Relaxed structures: β-AlIn0.5Ga0.5O3/β-Al1.5In0.5O3 on β-Ga2O3(−201)

Each layer is strained to the substrate's lattice, and an alloy is one ordered cell. In a superlattice, the layers' middles were held while the interfaces relaxed.

A superlattice of the two layers (Al30Ga6In12O72), relaxed in r2SCAN:
120
Lattice="14.7367 0 0 0 3.039 0 5.8288 0 28.3314" pbc="T T T"
In 4.967 0 0.025
In 9.782 0 0.008
Al 2.153 1.52 0.032
O 13.232 0 0.89
O 10.925 1.52 1.03
O 3.096 0 1.118
O 5.723 1.52 1.197
O 0.786 1.52 1.266
O 8.085 0 1.363
Al 14.779 0 1.778
Al 7.304 1.52 1.866
Al 10.88 1.52 2.802
Al 3.375 0 2.911
O 10.085 0 3.277
O 2.634 1.52 3.427
O 12.439 1.52 3.525
O 15.055 0 3.579
O 7.258 1.52 3.635
O 4.935 0 3.777
In 8.404 0 4.661
In 13.193 0 4.706
Al 1.264 1.52 4.65
Al 5.596 1.52 4.717
O 1.926 0 5.595
O 14.35 1.52 5.728
O 6.539 0 5.787
O 9.155 1.52 5.84
O 4.225 1.52 5.95
O 11.509 0 6.077
Al 3.481 0 6.467
Al 10.719 1.52 6.555
Al 14.309 1.52 7.498
Al 6.81 0 7.585
O 13.519 0 7.975
O 6.066 1.52 8.102
O 15.872 1.52 8.212
O 3.752 0 8.266
O 10.678 1.52 8.324
O 8.365 0 8.457
In 11.835 0 9.347
Al 4.695 1.52 9.335
In 16.624 0 9.392
Al 9.027 1.52 9.402
O 5.356 0 10.275
O 3.033 1.52 10.417
O 9.973 0 10.474
O 12.588 1.52 10.527
O 7.656 1.52 10.626
O 14.942 0 10.775
Al 6.916 0 11.141
Al 14.148 1.52 11.251
Al 2.987 1.52 12.187
Al 10.248 0 12.275
O 16.942 0 12.689
O 9.504 1.52 12.787
O 7.195 0 12.934
O 4.568 1.52 12.855
O 14.102 1.52 13.022
O 11.796 0 13.162
In 5.324 0 14.027
In 15.245 0 14.045
Al 8.138 1.52 14.02
Al 12.446 1.52 14.12
O 8.787 0 14.966
O 6.466 1.52 15.051
O 13.386 0 15.185
O 11.073 1.52 15.346
O 15.925 1.52 15.275
O 3.703 0 15.435
Al 10.332 0 15.869
Ga 17.57 1.52 15.994
Ga 6.422 1.52 16.889
Al 13.687 0 16.991
O 5.574 0 17.485
O 8.091 1.52 17.544
O 12.943 1.52 17.51
O 10.638 0 17.666
O 17.526 1.52 17.833
O 15.22 0 17.915
Al 11.574 1.52 18.745
In 8.768 0 18.772
In 3.928 0 18.854
Al 15.858 1.52 18.879
O 12.212 0 19.703
O 9.897 1.52 19.796
O 16.797 0 19.961
O 4.608 1.52 20.083
O 14.49 1.52 20.106
O 7.129 0 20.158
Al 13.748 0 20.623
Ga 6.273 1.52 20.748
Ga 9.847 1.52 21.635
Al 17.108 0 21.761
O 8.991 0 22.226
O 11.512 1.52 22.301
O 16.367 1.52 22.278
O 14.059 0 22.423
O 6.222 1.52 22.588
O 18.644 0 22.681
In 12.192 0 23.529
Al 14.998 1.52 23.504
In 7.352 0 23.612
Al 19.283 1.52 23.639
O 15.636 0 24.469
O 13.33 1.52 24.551
O 5.481 0 24.718
O 8.029 1.52 24.84
O 10.546 0 24.899
O 17.913 1.52 24.874
Al 17.169 0 25.392
Ga 9.698 1.52 25.495
Ga 13.287 1.52 26.39
Al 5.787 0 26.515
O 12.416 0 26.949
O 19.783 1.52 27.037
O 14.931 1.52 27.108
O 17.47 0 27.198
O 9.653 1.52 27.332
O 7.332 0 27.418
Al 18.41 1.52 28.264
